Relaxed surfaces of RbNbTe2 (P63/mmc)

Miller indices refer to the conventional cell with roughly a = 3.9 Å, c = 17.9 Å. A slab's termination, or an adsorbate's site, needn't be the most stable one. Unless it was free, the lattice is the bulk crystal's, which may come from another functional.

A (0001) slab (4 Nb, 4 Rb and 8 Te atoms), relaxed in r2SCAN+rVV10:
16
Lattice="3.8611 0 0 0 6.6876 0 0 0 33.9445" pbc="T T F"
Rb 0 6.654 8.103
Te 0 2.256 10.703
Te 1.931 5.548 10.739
Nb 0 0.018 12.449
Nb 1.931 3.326 12.462
Te 0 2.226 14.204
Te 1.931 5.575 14.189
Rb 1.931 3.35 16.973
Rb 0 6.681 16.971
Te 1.931 1.118 19.74
Te 0 4.456 19.755
Nb 0 0.018 21.482
Nb 1.931 3.326 21.496
Te 1.931 1.088 23.242
Te 0 4.483 23.206
Rb 1.931 3.378 25.841

A (0001) slab (2 Nb, 2 Rb and 4 Te atoms), relaxed in r2SCAN+rVV10 with the first 3 atoms held:
8
Lattice="3.8611 0 0 -1.9306 3.3438 0 0 0 31.172" pbc="T T F"
Rb 0 0 14.2
Te 0 2.229 16.972
Nb 0 0 18.711
Te 1.931 1.115 7.951
Nb 0 0 9.686
Te 1.931 1.115 11.437
Te 0 2.229 20.454
Rb 0 0 23.205

A (10-12) slab (8 Nb, 8 Rb and 16 Te atoms), relaxed in r2SCAN+rVV10 with the first 12 atoms held:
32
Lattice="3.8611 0 0 0 19.244 0 0 0 28.4416" pbc="T T F"
Te 0 10.285 12.572
Te 0 4.311 12.735
Rb 1.931 7.298 12.653
Rb 0 16.92 12.653
Te 0 13.545 13.78
Nb 0 1.906 14.221
Nb 1.931 11.528 14.221
Te 1.931 19.132 14.662
Te 1.931 9.123 15.707
Rb 0 6.136 15.789
Rb 1.931 15.758 15.789
Te 1.931 3.149 15.87
Rb 0 8.966 8.352
Te 1.931 2.628 8.608
Rb 1.931 18.283 9.107
Te 1.931 6.306 9.367
Te 1.931 11.559 9.472
Nb 0 4.284 9.816
Te 1.931 14.84 10.631
Nb 0 12.752 11.108
Nb 1.931 2.758 11.422
Te 0 0.76 11.599
Te 1.931 12.674 16.843
Nb 0 10.676 17.02
Nb 1.931 0.682 17.333
Te 0 17.838 17.811
Nb 1.931 9.15 18.626
Te 0 1.875 18.969
Te 0 7.127 19.075
Rb 0 14.395 19.334
Te 0 10.806 19.834
Rb 1.931 4.467 20.089

A (10-11) slab (16 Nb, 16 Rb and 32 Te atoms), relaxed in r2SCAN+rVV10 with the first 26 atoms held:
64
Lattice="7.7222 0 0 1.9306 18.3517 0 0 0 29.0514" pbc="T T F"
Te 3.861 11.191 12.291
Te 7.722 11.191 12.291
Te 3.861 1.914 12.839
Te 7.722 1.914 12.839
Rb 1.931 8.262 12.882
Rb 5.792 8.262 12.882
Te 3.861 14.61 12.925
Te 7.722 14.61 12.925
Te 3.861 5.333 13.473
Te 7.722 5.333 13.473
Nb 1.931 12.698 13.704
Nb 5.792 12.698 13.704
Rb 1.931 17.133 14.526
Rb 5.792 17.133 14.526
Nb 3.861 3.217 15.348
Nb 7.722 3.217 15.348
Te 1.931 10.582 15.579
Te 5.792 10.582 15.579
Te 1.931 1.305 16.127
Te 5.792 1.305 16.127
Rb 3.861 7.653 16.17
Rb 7.722 7.653 16.17
Te 1.931 14.001 16.212
Te 5.792 14.001 16.212
Te 1.931 4.723 16.76
Te 5.792 4.723 16.76
Rb 3.791 17.174 7.388
Te 6.24 2.469 8.216
Rb 7.799 8.885 8.937
Rb 3.865 8.888 8.96
Te 1.941 11.796 9.035
Te 5.802 11.769 9.051
Te 2.168 2.217 9.517
Nb 4.416 3.846 9.736
Te 5.793 15.239 9.656
Te 1.909 15.251 9.679
Te 2.096 5.741 9.963
Te 5.894 6.089 10.185
Nb 7.614 3.876 10.256
Nb 3.863 13.302 10.457
Nb 7.725 13.292 10.455
Rb 7.653 18.179 10.462
Rb 3.832 17.661 11.306
Nb 2.118 3.779 12.05
Nb 5.606 3.873 12.098
Nb 7.908 12.041 16.953
Nb 3.674 12.136 17.001
Rb 3.891 16.605 17.745
Nb 1.929 2.613 18.594
Nb 5.789 2.623 18.596
Rb 7.791 16.088 18.59
Nb 5.9 12.039 18.795
Te 7.62 9.826 18.866
Te 3.696 10.174 19.088
Nb 1.376 12.069 19.315
Te 3.882 0.663 19.372
Te 7.72 0.675 19.396
Te 3.623 13.698 19.534
Te 3.85 4.118 20.016
Te 7.712 4.145 20.001
Rb 1.927 7.027 20.091
Rb 5.715 7.03 20.114
Te 7.274 13.445 20.836
Rb 3.931 17.092 21.663
